Relaxed surfaces of Zn3SeS2 (Cc)

Miller indices refer to the conventional cell with roughly a = 6.8 Å, b = 11.8 Å, c = 6.8 Å, beta = 109.5°. A slab's termination, or an adsorbate's site, needn't be the most stable one. Unless it was free, the lattice is the bulk crystal's, which may come from another functional.

A (010) slab with H added as an adsorbate (HS8Se4Zn12, net moment 1 μB), relaxed in r2SCAN with the first 16 atoms held:
25
Lattice="6.7088 0 0 -2.2344 6.3301 0 0 0 23.6421" pbc="T T F"
Se -0.013 2.468 5.54
S 2.253 5.599 5.625
Zn 6.455 0.203 6.201
Zn 2.04 3.437 6.234
Zn 3.384 0.057 7.493
Zn -1.058 3.204 7.613
S 3.431 2.396 7.715
S -1.041 5.563 7.669
Se 2.292 5.572 9.547
Zn 0.113 0.071 9.58
S 0.065 2.41 9.561
Zn 2.305 3.122 9.662
Zn -1.049 3.122 11.48
Zn 3.467 0.071 11.562
S 3.419 2.41 11.581
Se -1.063 5.572 11.595
S 0.066 2.393 13.42
Zn 2.279 3.212 13.484
S 2.294 5.568 13.49
Zn 0.022 0.047 13.641
Zn 3.037 0.162 14.95
Zn 5.533 3.326 15.147
S -1.153 5.557 15.515
Se 3.232 2.436 15.619
H 5.544 2.213 16.349

A (010) slab with H added as an adsorbate (HS8Se4Zn12, net moment 1 μB), relaxed in r2SCAN with the first 16 atoms held:
25
Lattice="6.7088 0 0 -2.2344 6.3301 0 0 0 23.6421" pbc="T T F"
Se -0.013 2.468 5.54
S 2.253 5.599 5.625
Zn 6.455 0.203 6.201
Zn 2.04 3.437 6.234
Zn 3.384 0.057 7.493
Zn -1.058 3.204 7.613
S 3.431 2.396 7.715
S -1.041 5.563 7.669
Se 2.292 5.572 9.547
Zn 0.113 0.071 9.58
S 0.065 2.41 9.561
Zn 2.305 3.122 9.662
Zn -1.049 3.122 11.48
Zn 3.467 0.071 11.562
S 3.419 2.41 11.581
Se -1.063 5.572 11.595
S 0.08 2.4 13.431
Zn 6.627 0.071 13.511
Zn 2.333 3.218 13.543
S 2.247 5.58 13.502
Zn 5.316 3.323 14.888
S -0.944 5.56 15.281
Zn 3.764 0.095 15.669
Se 3.287 2.525 15.666
H -1.754 5.742 16.343

A (010) slab with H added as an adsorbate (HS8Se4Zn12, net moment 1 μB), relaxed in r2SCAN with the first 16 atoms held:
25
Lattice="6.7088 0 0 -2.2344 6.3301 0 0 0 23.6421" pbc="T T F"
Se -0.013 2.468 5.54
S 2.253 5.599 5.625
Zn 6.455 0.203 6.201
Zn 2.04 3.437 6.234
Zn 3.384 0.057 7.493
Zn -1.058 3.204 7.613
S 3.431 2.396 7.715
S -1.041 5.563 7.669
Se 2.292 5.572 9.547
Zn 0.113 0.071 9.58
S 0.065 2.41 9.561
Zn 2.305 3.122 9.662
Zn -1.049 3.122 11.48
Zn 3.467 0.071 11.562
S 3.419 2.41 11.581
Se -1.063 5.572 11.595
S 0.053 2.455 13.427
Zn 2.307 3.254 13.509
S 2.305 5.604 13.532
Zn 0.109 0.114 13.633
Zn 2.745 0.026 14.899
Zn 5.418 3.125 15.152
Se 3.224 2.359 15.588
S -0.087 4.629 16.454
H -1.142 5.265 16.989

A (010) slab with H added as an adsorbate (HS8Se4Zn12, net moment 1 μB), relaxed in r2SCAN with the first 16 atoms held:
25
Lattice="6.7088 0 0 -2.2344 6.3301 0 0 0 23.6421" pbc="T T F"
Se -0.013 2.468 5.54
S 2.253 5.599 5.625
Zn 6.455 0.203 6.201
Zn 2.04 3.437 6.234
Zn 3.384 0.057 7.493
Zn -1.058 3.204 7.613
S 3.431 2.396 7.715
S -1.041 5.563 7.669
Se 2.292 5.572 9.547
Zn 0.113 0.071 9.58
S 0.065 2.41 9.561
Zn 2.305 3.122 9.662
Zn -1.049 3.122 11.48
Zn 3.467 0.071 11.562
S 3.419 2.41 11.581
Se -1.063 5.572 11.595
S 0.077 2.399 13.433
Zn 2.25 3.304 13.397
S 2.277 5.617 13.503
Zn 0.036 0.029 13.656
Zn -1.239 3.537 14.895
Se 3.449 2.292 15.353
S -1.183 5.627 15.586
Zn 1.149 5.837 15.65
H 2.888 3.222 16.352

A (010) slab with H added as an adsorbate (HS8Se4Zn12, net moment 1 μB), relaxed in r2SCAN with the first 16 atoms held:
25
Lattice="6.7088 0 0 -2.2344 6.3301 0 0 0 23.6421" pbc="T T F"
Se -0.013 2.468 5.54
S 2.253 5.599 5.625
Zn 6.455 0.203 6.201
Zn 2.04 3.437 6.234
Zn 3.384 0.057 7.493
Zn -1.058 3.204 7.613
S 3.431 2.396 7.715
S -1.041 5.563 7.669
Se 2.292 5.572 9.547
Zn 0.113 0.071 9.58
S 0.065 2.41 9.561
Zn 2.305 3.122 9.662
Zn -1.049 3.122 11.48
Zn 3.467 0.071 11.562
S 3.419 2.41 11.581
Se -1.063 5.572 11.595
S 0 2.413 13.451
Zn 2.255 3.092 13.52
S 2.263 5.542 13.54
Zn 6.684 0.036 13.618
Zn 3.127 0.614 14.901
Zn -1.079 3.537 15.14
S -1.051 5.762 15.505
H 5.675 0.975 16.499
Se 4.517 1.888 16.578
